Relaxed structures from a DFT study of interstitial H in amorphous Ga-Zn oxide (Ga:Zn = 5:1)

They can include metastable forms and reference structures, such as a clean host or a free molecule. Learned potentials proposed many of the starting structures, and made any amorphous part.

A periodic cell (Ga60HO102Zn12, charge +1), relaxed in HSE06:
175
Lattice="12.803 0 0 0 12.803 0 0 0 12.803" pbc="T T T"
O 7.627 9.309 0.009
O 0.38 2.08 0.083
O 2.333 8.175 0.086
Zn 11.79 10.642 0.119
Ga 9.497 3.113 0.23
Ga 3.869 7.23 0.286
Ga 2.358 9.967 0.282
O 10.012 1.392 0.398
O 5.328 0.201 0.621
O 7.602 6.355 0.552
O 11.006 4.156 0.745
O 8.994 11.735 0.691
Ga 2.111 2.196 0.775
O 12.596 7.224 0.861
O 10.417 9.277 0.898
O 5.464 4.247 1.045
Ga 6.905 7.98 1.037
Ga 7.135 12.452 0.977
Ga 5.804 2.082 1.167
O 11.873 12.254 1.338
O 2.266 0.384 1.407
O 3.8 10.516 1.433
O 1.004 10.563 1.429
Zn 1.07 5.799 1.479
O 5.131 8.084 1.482
O 8.293 3.6 1.557
Ga 7.054 4.962 1.576
Ga 3.941 12.349 1.61
Ga 8.688 10.096 1.741
O 3.018 6.072 1.806
Ga 11.385 8.048 1.945
Ga 10.131 12.648 1.868
O 7.296 1.27 2.034
O 4.34 2.209 2.233
O 1.916 3.366 2.194
Ga 0.716 12.426 2.229
Zn 3.818 4.168 2.331
O 6.954 11.101 2.251
Ga 10.966 4.94 2.422
O 7.988 8.504 2.53
O 10.229 6.679 2.564
Ga 4.41 9.216 2.797
O 12.684 5.272 2.93
Ga 8.622 2.355 2.981
O 9.781 11.018 2.984
Ga 1.06 9.68 3.077
O 9.97 1.063 3.209
O 0.066 1.183 3.172
O 7.234 5.821 3.219
O 2.609 8.72 3.223
Ga 8.639 7.051 3.426
O 12.4 8.644 3.375
O 4.552 12.534 3.354
O 10.021 3.867 3.513
Ga 3.026 6.895 3.452
Ga 1.237 2.538 3.69
O 1.112 11.417 3.817
Ga 6.109 11.578 3.833
Ga 4.298 1.465 3.902
O 4.702 7.488 3.896
O 4.618 4.627 4.052
Ga 5.731 6.067 4.268
O 5.172 10.021 4.315
Ga 11.377 0.962 4.481
O 2.759 2.127 4.644
Ga 0.308 5.253 4.707
O 1.957 6.139 4.728
O 8.155 2.673 4.769
Ga 9.886 10.72 4.774
O 5.422 2.189 5.127
O 0.495 3.487 5.086
O 6.865 12.65 5.068
Ga 9.74 3.558 5.3
O 8.629 7.12 5.259
Zn 12.093 8.107 5.376
O 10.756 12.203 5.427
Ga 1.385 12.276 5.414
O 10.645 9.267 5.58
O 8.271 10.395 5.638
O 0.072 0.73 5.693
O 10.936 2.271 5.744
H 8.946 6.282 5.685
Ga 7.054 1.626 5.833
Ga 5.116 3.925 5.814
O 11.966 6.147 5.773
O 3.017 0.033 5.913
O 5.956 5.609 6.024
Ga 4.7 9.266 5.999
O 1.074 8.469 6.162
Ga 2.26 7.063 6.314
O 3.981 7.57 6.399
Zn 8.969 8.689 6.402
O 9.582 4.907 6.494
Ga 3.037 1.954 6.569
Ga 12.654 2.445 6.617
O 3.314 10.26 6.745
Ga 7.435 11.712 6.652
O 0.609 11.283 6.806
O 3.677 3.717 6.932
Ga 11.733 12.13 6.989
O 8.016 0.657 7.134
O 6.097 8.674 7.116
O 6.529 3.148 7.203
O 5.621 11.271 7.194
Ga 1.616 9.831 7.258
Ga 3.966 12.079 7.293
Ga 11.288 5.388 7.414
Ga 5.577 6.842 7.409
O 1.469 1.877 7.55
O 4.377 1.166 7.685
O 12.256 3.831 7.8
Zn 8.036 4.446 7.753
O 1.807 6.204 7.833
O 7.238 6.169 8.196
O 12.048 0.683 8.287
O 7.829 10.862 8.327
Zn 3.196 4.857 8.435
O 11.91 7.034 8.361
O 9.376 8.396 8.406
O 10.848 11.126 8.355
Ga 5.485 2.348 8.552
Ga 6.171 10.015 8.567
O 9.043 2.969 8.735
Ga 1.214 0.398 8.817
Ga 8.411 1.258 8.836
O 2.782 11.987 8.784
O 4.497 6.321 8.85
Ga 0.827 7.299 8.9
O 1.319 9.138 8.961
Ga 9.392 10.217 8.968
O 10.197 5.377 9.074
Ga 7.909 7.489 9.184
Zn 0.454 3.201 9.385
O 6.701 1.342 9.536
Ga 10.58 7.084 9.687
O 6.573 8.556 9.699
Ga 11.318 12.398 9.705
O 0.342 11.851 9.822
O 9.506 0.286 9.932
O 4.551 3.22 9.917
O 2.063 4.183 9.88
Ga 10.102 3.775 9.982
O 5.312 10.737 10.113
O 1.488 1.597 10.182
Ga 3.805 11.722 10.334
Ga 1.121 10.344 10.377
Ga 5.092 6.551 10.539
Ga 3.132 2.211 10.594
O 11.738 3.327 10.719
O 1.093 6.881 10.679
O 8.846 7.114 10.716
O 4.246 0.609 10.838
O 9.259 10.32 10.785
O 6.213 5.187 11.037
Ga 6.052 0.886 11.208
Ga 2.022 5.358 11.236
O 11.238 7.846 11.175
Zn 6.203 9.477 11.401
O 2.625 10.804 11.417
O 9.047 3.952 11.495
Ga 9.134 12.058 11.521
Zn 8.01 5.585 11.575
O 11.118 12.107 11.583
Ga 5.057 3.959 11.85
O 3.749 5.683 11.811
O 5.078 7.886 11.768
O 0.285 9.656 11.843
Zn 9.501 8.701 11.901
O 7.339 12.557 11.881
Ga 0.119 7.814 11.975
O 6.159 2.446 12.194
O 3.304 2.88 12.331
Ga 12.394 3.673 12.413
Zn 11.808 0.82 12.595
O 0.924 4.873 12.589

A periodic cell (Ga60HO102Zn12, charge +1), relaxed in r2SCAN:
175
Lattice="12.803 0 0 0 12.803 0 0 0 12.803" pbc="T T T"
O 7.652 9.31 0.036
O 0.414 2.103 0.086
O 2.389 8.172 0.104
Zn 11.823 10.651 0.057
Ga 2.421 9.971 0.217
Ga 9.529 3.136 0.328
O 10.124 1.43 0.421
Ga 3.93 7.239 0.389
O 5.356 0.261 0.566
O 7.614 6.341 0.6
O 9.038 11.792 0.602
Ga 2.15 2.191 0.785
O 10.994 4.256 0.78
O 10.468 9.315 0.833
O 12.615 7.28 0.863
Ga 7.164 12.511 0.945
O 5.548 4.245 1.081
Ga 5.839 2.164 1.164
Ga 7.016 7.965 1.157
O 11.951 12.259 1.246
O 2.3 0.369 1.365
O 1.097 10.528 1.411
O 3.873 10.53 1.379
Zn 1.158 5.974 1.523
O 5.223 8.026 1.63
Ga 8.728 10.172 1.645
Ga 3.995 12.377 1.579
O 8.364 3.638 1.671
Ga 7.1 5.016 1.745
O 3.098 6.139 1.834
Ga 10.206 12.723 1.772
Ga 11.431 8.138 1.948
O 7.319 1.314 2.025
O 4.33 2.25 2.196
O 1.901 3.352 2.203
Zn 3.805 4.19 2.237
O 7.013 11.194 2.246
Ga 0.769 12.368 2.193
Ga 10.94 5.038 2.466
O 8.116 8.629 2.542
O 10.328 6.813 2.751
Ga 4.477 9.302 2.776
O 12.713 5.305 2.866
O 9.862 11.089 2.852
Ga 8.644 2.353 3.033
Ga 1.274 9.616 3.041
O 9.983 1.04 3.218
O 0.093 1.107 3.174
O 7.397 5.85 3.302
O 2.792 8.631 3.324
O 12.522 8.716 3.343
O 4.618 12.6 3.305
O 10.199 3.857 3.603
Ga 3.423 6.673 3.631
Ga 1.238 2.487 3.686
Ga 8.99 7.604 3.81
O 1.23 11.367 3.779
Ga 4.365 1.513 3.885
O 4.343 5.014 3.918
Ga 6.203 11.655 3.859
O 4.93 7.66 4.25
O 5.184 10.147 4.285
Ga 11.387 0.858 4.471
O 2.801 2.174 4.628
Ga 0.378 5.185 4.6
Ga 6.366 6.525 4.604
Ga 9.763 10.662 4.602
O 1.927 6.165 4.713
O 8.216 2.692 4.809
O 10.173 8.844 4.851
O 5.446 2.534 4.966
O 0.453 3.438 5.091
O 6.576 0.085 5.164
Zn 12.018 8.259 5.205
O 7.883 7.429 5.251
O 8.015 10.69 5.254
Ga 9.817 3.493 5.358
H 10.994 5.902 5.383
O 10.818 11.973 5.361
Ga 1.438 12.205 5.382
Ga 4.753 4.185 5.514
O 11.902 6.165 5.622
O 0.075 0.62 5.686
Ga 4.567 9.028 5.75
O 10.937 2.122 5.799
O 3.051 0.034 5.854
Ga 6.969 1.834 5.894
O 5.83 5.574 6.09
O 0.903 8.399 6.206
Ga 2.108 6.972 6.349
Zn 7.843 9.006 6.276
Ga 3.057 1.968 6.539
O 9.754 4.847 6.571
O 3.801 7.508 6.579
O 3.344 10.212 6.599
Ga 7.368 11.876 6.601
Ga 12.641 2.331 6.669
O 0.657 11.207 6.777
O 3.575 3.782 6.858
Ga 11.786 12.073 6.941
O 5.978 8.651 7.028
O 8.088 0.693 7.106
Ga 1.674 9.752 7.212
Ga 4.001 12.062 7.21
O 6.666 3.099 7.307
O 5.687 11.38 7.356
O 1.5 1.809 7.524
Ga 5.474 6.782 7.499
O 4.442 1.198 7.572
Ga 11.256 5.23 7.678
Zn 8.064 4.466 7.768
O 12.296 3.729 7.877
O 1.711 6.05 7.85
O 7.936 10.438 7.896
O 12.059 0.654 8.233
O 7.202 6.16 8.21
O 10.881 11.057 8.297
O 11.925 6.89 8.383
Ga 5.513 2.345 8.548
Zn 3.194 4.783 8.492
Ga 6.147 9.985 8.542
O 9.491 8.257 8.56
O 2.843 11.951 8.721
Ga 1.267 0.356 8.79
Ga 8.41 1.294 8.819
O 9.101 2.977 8.776
O 4.414 6.316 8.948
Ga 0.838 7.229 8.925
O 1.368 9.068 8.928
Ga 9.451 10.089 8.896
O 10.159 5.344 9.244
Ga 7.934 7.43 9.236
O 6.698 1.295 9.533
Zn 0.425 3.143 9.504
Ga 11.325 12.363 9.64
Ga 10.566 7.108 9.713
O 6.55 8.519 9.655
O 0.368 11.804 9.747
O 4.519 3.252 9.833
O 9.501 0.237 9.851
O 2.046 4.137 9.964
Ga 10.065 3.725 10.126
O 5.407 10.748 10.127
O 1.487 1.547 10.182
Ga 1.179 10.314 10.319
Ga 3.875 11.729 10.283
Ga 3.117 2.255 10.582
Ga 5.095 6.577 10.604
O 1.117 6.865 10.708
O 9.166 10.312 10.697
O 4.234 0.635 10.794
O 11.728 3.312 10.833
O 8.808 7.098 10.825
O 6.227 5.192 11.018
Ga 6.033 0.898 11.221
O 11.263 7.918 11.156
Ga 2.052 5.349 11.305
O 2.691 10.786 11.344
Zn 6.267 9.457 11.411
Ga 9.123 12.047 11.448
O 11.134 12.104 11.515
O 8.97 3.889 11.587
Zn 7.994 5.561 11.662
O 5.113 7.91 11.842
O 0.357 9.673 11.819
O 7.346 12.575 11.846
Ga 5.079 4.002 11.885
O 3.787 5.675 11.866
Zn 9.487 8.71 11.886
Ga 0.132 7.834 11.968
O 6.17 2.482 12.163
O 3.329 2.903 12.329
Zn 11.887 0.827 12.485
Ga 12.421 3.723 12.524
O 0.959 4.924 12.68

A periodic cell (Ga60HO102Zn12, charge +1), relaxed in HSE06:
175
Lattice="12.803 0 0 0 12.803 0 0 0 12.803" pbc="T T T"
O 7.649 9.302 0.034
Zn 11.814 10.664 0.039
O 0.419 2.116 0.081
O 2.406 8.193 0.111
Ga 2.433 9.985 0.214
Ga 9.53 3.147 0.345
O 10.122 1.442 0.431
Ga 3.932 7.253 0.402
O 5.363 0.249 0.578
O 7.591 6.332 0.608
O 9.04 11.795 0.594
Ga 2.148 2.193 0.778
O 10.994 4.259 0.796
O 10.47 9.322 0.832
O 12.615 7.3 0.854
Ga 7.171 12.505 0.94
O 5.543 4.247 1.117
Ga 5.843 2.131 1.175
Ga 7.021 7.965 1.162
O 11.953 12.267 1.241
O 2.304 0.375 1.362
O 1.108 10.54 1.4
O 3.873 10.541 1.384
Zn 1.158 5.999 1.522
O 5.228 8.046 1.627
Ga 8.735 10.174 1.638
Ga 3.996 12.382 1.586
O 8.355 3.626 1.684
Ga 7.105 5.011 1.763
O 3.102 6.154 1.847
Ga 10.208 12.724 1.768
Ga 11.433 8.148 1.944
O 7.329 1.304 2.023
O 4.34 2.24 2.199
O 1.913 3.335 2.207
O 7.021 11.196 2.244
Ga 0.772 12.371 2.185
Zn 3.798 4.182 2.269
Ga 10.952 5.051 2.477
O 8.132 8.629 2.532
O 10.337 6.824 2.751
Ga 4.472 9.306 2.777
O 9.854 11.1 2.847
O 12.724 5.31 2.869
Ga 8.646 2.339 3.035
Ga 1.28 9.624 3.025
O 10 1.047 3.209
O 0.102 1.1 3.182
O 7.382 5.848 3.31
O 2.793 8.644 3.325
O 12.534 8.722 3.328
O 4.623 12.6 3.307
O 10.2 3.879 3.608
Ga 3.426 6.675 3.642
Ga 1.249 2.475 3.687
Ga 9.01 7.629 3.812
O 1.224 11.368 3.765
Ga 4.376 1.51 3.887
O 4.329 5.013 3.936
Ga 6.201 11.652 3.851
O 4.93 7.66 4.252
O 5.19 10.142 4.283
Ga 11.393 0.858 4.471
O 2.808 2.149 4.624
Ga 0.393 5.183 4.599
Ga 6.372 6.537 4.612
Ga 9.771 10.672 4.596
O 1.931 6.172 4.724
O 8.235 2.676 4.808
O 10.189 8.858 4.831
O 5.463 2.538 4.947
O 6.595 0.079 5.149
O 0.472 3.436 5.084
O 7.893 7.44 5.238
Zn 12.034 8.244 5.188
O 8.034 10.693 5.264
Ga 9.828 3.492 5.351
H 11.007 5.886 5.4
O 10.821 11.979 5.359
Ga 1.425 12.193 5.373
Ga 4.766 4.181 5.519
O 11.914 6.161 5.605
O 0.075 0.613 5.686
O 3.033 0.011 5.849
O 10.956 2.131 5.787
Ga 4.566 9.027 5.753
Ga 6.976 1.828 5.882
O 5.83 5.582 6.091
O 0.908 8.378 6.224
Zn 7.824 9.015 6.267
Ga 2.12 6.961 6.364
Ga 3.059 1.954 6.529
O 9.773 4.833 6.577
O 3.81 7.505 6.578
O 3.339 10.199 6.605
Ga 7.366 11.876 6.597
Ga 12.655 2.329 6.663
O 0.641 11.181 6.75
O 3.578 3.765 6.84
Ga 11.788 12.069 6.938
O 5.976 8.649 7.028
O 8.073 0.691 7.111
Ga 1.667 9.743 7.209
Ga 3.995 12.051 7.196
O 6.671 3.09 7.29
O 5.684 11.371 7.34
O 4.466 1.173 7.513
O 1.506 1.794 7.514
Ga 5.471 6.783 7.504
Ga 11.257 5.209 7.698
Zn 8.059 4.462 7.77
O 12.305 3.717 7.877
O 1.732 6.052 7.87
O 7.934 10.447 7.9
O 12.064 0.643 8.229
O 7.197 6.161 8.218
O 10.875 11.059 8.294
O 11.927 6.868 8.393
Ga 5.505 2.325 8.511
Zn 3.219 4.739 8.511
Ga 6.149 9.997 8.541
O 9.489 8.261 8.57
O 2.852 11.967 8.718
Ga 1.27 0.359 8.791
Ga 8.403 1.297 8.818
O 9.089 2.98 8.801
Ga 0.84 7.225 8.925
O 1.363 9.068 8.927
Ga 9.446 10.094 8.894
O 4.42 6.31 8.953
Ga 7.928 7.437 9.231
O 10.166 5.336 9.256
O 6.692 1.313 9.529
Zn 0.418 3.145 9.521
O 6.563 8.541 9.644
Ga 11.324 12.36 9.63
O 4.461 3.236 9.723
Ga 10.558 7.103 9.706
O 0.37 11.799 9.733
O 9.497 0.236 9.84
O 2.025 4.151 9.987
Ga 10.052 3.727 10.146
O 5.393 10.746 10.121
O 1.498 1.552 10.173
Ga 1.177 10.313 10.315
Ga 3.873 11.737 10.281
Ga 3.127 2.262 10.57
Ga 5.065 6.539 10.619
O 1.104 6.879 10.715
O 9.175 10.323 10.693
O 4.241 0.638 10.798
O 11.716 3.318 10.849
O 8.788 7.084 10.817
O 6.183 5.156 11.054
Ga 6.037 0.92 11.215
O 11.235 7.906 11.155
Ga 2.031 5.364 11.314
O 2.685 10.792 11.338
Zn 6.249 9.436 11.403
Ga 9.123 12.055 11.437
O 11.133 12.125 11.502
O 8.969 3.898 11.608
Zn 7.962 5.559 11.662
O 5.116 7.883 11.838
O 0.34 9.674 11.802
O 7.355 12.607 11.847
O 3.761 5.679 11.893
Zn 9.469 8.709 11.877
Ga 5.051 4.027 12.003
Ga 0.099 7.844 11.956
O 6.136 2.488 12.182
O 3.333 2.911 12.322
Zn 11.877 0.842 12.494
Ga 12.416 3.732 12.535
O 0.945 4.935 12.688

A periodic cell (Ga60HO102Zn12, charge -1), relaxed in r2SCAN:
175
Lattice="12.803 0 0 0 12.803 0 0 0 12.803" pbc="T T T"
O 7.666 9.292 0.037
Zn 11.776 10.628 0.044
O 0.329 2.09 0.106
O 2.393 8.17 0.083
Ga 9.536 3.148 0.258
Ga 2.395 9.959 0.275
O 10.081 1.424 0.417
Ga 3.928 7.221 0.369
O 7.637 6.326 0.579
O 9.003 11.767 0.59
O 5.33 0.243 0.666
O 11.013 4.254 0.747
Ga 2.043 2.14 0.832
O 10.461 9.28 0.828
O 12.627 7.259 0.871
Ga 7.136 12.481 0.933
O 5.525 4.28 1.032
Ga 7.003 7.939 1.135
Ga 5.843 2.09 1.215
O 11.924 12.223 1.246
O 2.26 0.333 1.433
O 3.853 10.508 1.421
Zn 1.141 5.907 1.532
O 1.069 10.488 1.484
O 8.339 3.609 1.588
O 5.214 8.01 1.62
Ga 8.702 10.133 1.641
Ga 3.965 12.35 1.644
Ga 7.095 4.995 1.71
O 3.077 6.129 1.812
Ga 10.173 12.68 1.769
Ga 11.428 8.106 1.957
O 7.348 1.254 2.052
O 1.871 3.338 2.221
Zn 3.794 4.177 2.17
O 6.994 11.159 2.246
Ga 0.73 12.32 2.241
O 4.407 2.286 2.305
Ga 10.952 5.012 2.457
O 8.101 8.584 2.536
O 10.304 6.778 2.72
Ga 4.478 9.257 2.807
O 9.849 11.038 2.843
O 12.706 5.292 2.899
Ga 8.68 2.34 2.971
Ga 1.234 9.586 3.133
O 9.966 0.977 3.218
O 0.045 1.074 3.173
O 7.396 5.812 3.283
O 2.771 8.619 3.333
O 12.476 8.68 3.388
O 4.592 12.569 3.367
O 10.181 3.766 3.504
Ga 3.409 6.657 3.608
Ga 1.185 2.471 3.685
O 4.412 5.027 3.838
Ga 8.964 7.534 3.811
O 1.221 11.355 3.85
Ga 6.213 11.637 3.873
Ga 4.35 1.483 3.953
O 4.917 7.656 4.208
O 5.183 10.132 4.304
Ga 11.36 0.832 4.477
O 2.713 2.032 4.598
Ga 6.311 6.469 4.564
Ga 9.763 10.612 4.598
O 8.194 2.692 4.725
Ga 0.337 5.194 4.668
O 1.942 6.143 4.676
O 10.123 8.792 4.861
O 5.364 2.512 5.093
O 0.399 3.41 5.067
O 6.561 0.088 5.173
O 7.811 7.405 5.225
Zn 11.955 8.055 5.244
O 7.991 10.693 5.218
Ga 9.794 3.521 5.29
O 10.825 11.923 5.361
Ga 1.461 12.24 5.437
Ga 4.64 4.205 5.472
O 0.048 0.617 5.703
O 10.889 2.12 5.767
O 12.03 6.139 5.757
Ga 4.535 9.052 5.771
Ga 7.012 1.835 5.87
O 3.063 0.068 5.964
O 5.76 5.557 6.079
O 0.939 8.472 6.149
Zn 7.811 8.995 6.227
Ga 2.067 6.991 6.299
O 9.701 4.843 6.5
O 3.784 7.51 6.526
Ga 2.987 2.032 6.552
O 3.204 3.904 6.556
Ga 7.386 11.88 6.602
Ga 12.581 2.368 6.655
O 3.377 10.254 6.661
O 0.692 11.261 6.856
O 5.958 8.678 7.03
Ga 11.788 12.076 6.95
O 8.181 0.652 7.066
Ga 1.699 9.773 7.22
O 6.89 3.029 7.288
Ga 4.039 12.197 7.34
Ga 11.322 5.381 7.408
O 5.707 11.467 7.429
Ga 5.468 6.784 7.495
O 1.428 1.835 7.556
O 4.358 1.387 7.701
Zn 8.146 4.487 7.7
O 12.274 3.802 7.816
O 1.763 6.109 7.849
O 7.94 10.422 7.853
H 4.919 4.172 8.213
O 7.204 6.171 8.165
O 12.019 0.657 8.251
O 10.886 11.049 8.308
Zn 3.273 4.843 8.357
O 11.99 6.999 8.363
Ga 5.494 2.659 8.546
O 9.517 8.265 8.529
Ga 6.145 9.981 8.531
O 9.208 2.973 8.74
Ga 1.25 0.388 8.837
Ga 8.396 1.355 8.762
O 2.855 11.998 8.804
Ga 0.891 7.264 8.937
Ga 9.441 10.086 8.877
O 4.388 6.517 8.975
O 1.395 9.114 8.952
O 10.194 5.412 9.076
Ga 7.972 7.412 9.199
Zn 0.551 3.245 9.375
O 6.686 1.433 9.472
O 6.642 8.553 9.647
Ga 11.278 12.38 9.64
Ga 10.629 7.123 9.656
O 9.439 0.224 9.828
O 0.348 11.845 9.807
O 2.184 4.175 9.88
Ga 10.189 3.81 9.998
O 5.378 10.681 10.125
O 1.516 1.592 10.21
O 4.668 3.074 10.283
Ga 1.164 10.342 10.347
Ga 3.885 11.688 10.357
Ga 5.122 6.57 10.616
Ga 3.158 2.148 10.747
O 11.842 3.42 10.734
O 1.153 6.86 10.714
O 9.152 10.299 10.684
O 8.85 7.097 10.791
O 4.272 0.547 10.933
O 6.297 5.21 10.988
Ga 6.074 1 11.144
O 11.29 7.886 11.154
Ga 2.112 5.331 11.265
Zn 6.304 9.441 11.395
O 2.661 10.79 11.406
Ga 9.068 12.041 11.421
O 9.093 3.935 11.496
O 11.081 12.098 11.513
Zn 8.064 5.565 11.636
O 0.341 9.672 11.841
O 7.287 12.556 11.82
Ga 5.22 3.964 11.882
O 3.823 5.683 11.87
O 5.167 7.9 11.861
Zn 9.51 8.685 11.862
Ga 0.162 7.817 11.977
O 6.332 2.444 12.276
Zn 11.833 0.802 12.5
O 3.269 2.81 12.479
Ga 12.433 3.74 12.461
O 1.001 4.905 12.644

A periodic cell (Ga60HO102Zn12, charge -1), relaxed in HSE06:
175
Lattice="12.803 0 0 0 12.803 0 0 0 12.803" pbc="T T T"
O 7.665 9.284 0.039
Zn 11.765 10.64 0.037
O 0.334 2.096 0.102
O 2.407 8.184 0.092
Ga 9.541 3.158 0.269
Ga 2.409 9.965 0.283
O 10.079 1.433 0.425
Ga 3.929 7.225 0.37
O 7.615 6.319 0.582
O 9.006 11.771 0.59
O 5.335 0.234 0.677
Ga 2.039 2.136 0.836
O 11.02 4.253 0.76
O 10.463 9.285 0.832
O 12.624 7.27 0.862
Ga 7.141 12.484 0.938
O 5.524 4.251 1.024
Ga 7.01 7.935 1.145
Ga 5.842 2.083 1.21
O 11.926 12.228 1.25
O 2.263 0.333 1.439
O 3.856 10.516 1.431
Zn 1.141 5.92 1.524
O 1.081 10.497 1.481
O 8.337 3.604 1.591
O 5.22 8.027 1.607
Ga 8.707 10.137 1.637
Ga 7.085 4.982 1.706
Ga 3.967 12.354 1.655
O 3.082 6.137 1.816
Ga 10.174 12.682 1.77
O 7.351 1.258 2.041
Ga 11.434 8.113 1.954
O 1.879 3.323 2.227
Zn 3.798 4.168 2.177
Ga 0.734 12.32 2.242
O 4.415 2.274 2.308
O 7.003 11.169 2.252
Ga 10.96 5.02 2.464
O 8.116 8.587 2.53
O 10.312 6.787 2.72
Ga 4.475 9.249 2.808
O 9.841 11.048 2.843
O 12.71 5.3 2.903
Ga 8.681 2.337 2.97
Ga 1.241 9.594 3.126
O 9.981 0.988 3.209
O 0.059 1.071 3.184
O 7.361 5.794 3.273
O 2.772 8.627 3.337
O 12.489 8.683 3.377
O 4.59 12.572 3.376
O 10.173 3.784 3.504
Ga 3.413 6.647 3.612
Ga 1.2 2.465 3.693
Ga 8.994 7.571 3.814
O 1.217 11.357 3.848
O 4.381 5.009 3.852
Ga 6.202 11.638 3.869
Ga 4.358 1.488 3.956
O 4.918 7.648 4.193
O 5.187 10.124 4.302
Ga 11.366 0.837 4.477
O 2.723 2.025 4.609
Ga 6.32 6.478 4.56
Ga 9.77 10.626 4.598
O 8.209 2.675 4.724
Ga 0.347 5.2 4.669
O 1.943 6.158 4.684
O 10.143 8.808 4.847
O 5.377 2.51 5.09
O 0.419 3.417 5.063
O 6.579 0.077 5.167
O 7.825 7.41 5.203
Zn 11.973 8.054 5.238
O 8.014 10.69 5.238
Ga 9.799 3.521 5.284
O 10.831 11.933 5.361
Ga 1.453 12.239 5.435
Ga 4.653 4.199 5.48
O 0.049 0.619 5.705
O 10.908 2.134 5.753
O 12.031 6.134 5.753
Ga 4.535 9.061 5.776
Ga 7.022 1.827 5.866
O 3.051 0.058 5.969
O 5.762 5.566 6.068
O 0.945 8.478 6.16
Zn 7.796 8.995 6.22
Ga 2.08 7.008 6.299
O 9.708 4.827 6.506
O 3.799 7.513 6.514
Ga 2.988 2.025 6.557
Ga 12.596 2.379 6.642
O 3.23 3.89 6.574
Ga 7.386 11.876 6.605
O 3.374 10.249 6.67
O 0.682 11.257 6.844
O 5.96 8.68 7.027
Ga 11.788 12.08 6.952
O 8.174 0.647 7.073
Ga 1.694 9.782 7.226
O 6.9 3.011 7.286
Ga 4.035 12.197 7.339
Ga 11.326 5.375 7.407
O 5.702 11.464 7.423
O 1.427 1.824 7.55
Ga 5.473 6.783 7.49
O 4.361 1.377 7.691
Zn 8.145 4.482 7.7
O 12.283 3.802 7.807
O 1.771 6.14 7.848
O 7.934 10.434 7.866
H 4.963 4.178 8.214
O 7.208 6.179 8.158
O 12.021 0.647 8.256
O 10.877 11.053 8.304
Zn 3.262 4.842 8.363
O 11.986 6.996 8.364
Ga 5.492 2.65 8.539
O 9.512 8.272 8.534
Ga 6.146 9.989 8.53
Ga 1.242 0.388 8.837
Ga 8.39 1.356 8.763
O 9.194 2.974 8.77
O 2.854 12.004 8.804
Ga 0.883 7.273 8.936
Ga 9.435 10.091 8.877
O 4.4 6.506 8.967
O 1.386 9.122 8.953
O 10.209 5.406 9.08
Ga 7.966 7.419 9.194
Zn 0.543 3.248 9.383
O 6.681 1.431 9.474
Ga 10.619 7.121 9.646
O 6.651 8.568 9.636
Ga 11.273 12.376 9.636
O 9.434 0.222 9.825
O 0.346 11.841 9.803
O 2.155 4.209 9.875
Ga 10.182 3.816 10.013
O 5.363 10.672 10.12
O 1.525 1.593 10.199
O 4.638 3.064 10.272
Ga 1.154 10.34 10.353
Ga 3.873 11.672 10.352
Ga 5.095 6.54 10.622
O 11.832 3.42 10.746
O 1.136 6.878 10.716
O 9.164 10.305 10.683
Ga 3.165 2.107 10.762
O 8.834 7.088 10.778
O 4.279 0.523 10.937
O 6.274 5.192 10.998
Ga 6.078 0.982 11.141
O 11.263 7.873 11.151
Ga 2.093 5.348 11.262
Zn 6.289 9.417 11.39
O 2.65 10.787 11.407
Ga 9.07 12.042 11.418
O 9.099 3.949 11.514
O 11.078 12.113 11.508
Zn 8.042 5.566 11.636
O 5.16 7.879 11.849
O 0.317 9.669 11.831
O 7.293 12.554 11.826
Ga 5.204 3.938 11.875
O 3.802 5.684 11.871
Zn 9.494 8.682 11.856
Ga 0.127 7.823 11.966
O 6.312 2.425 12.266
Zn 11.823 0.813 12.514
O 3.269 2.786 12.481
Ga 12.433 3.743 12.467
O 0.994 4.909 12.641
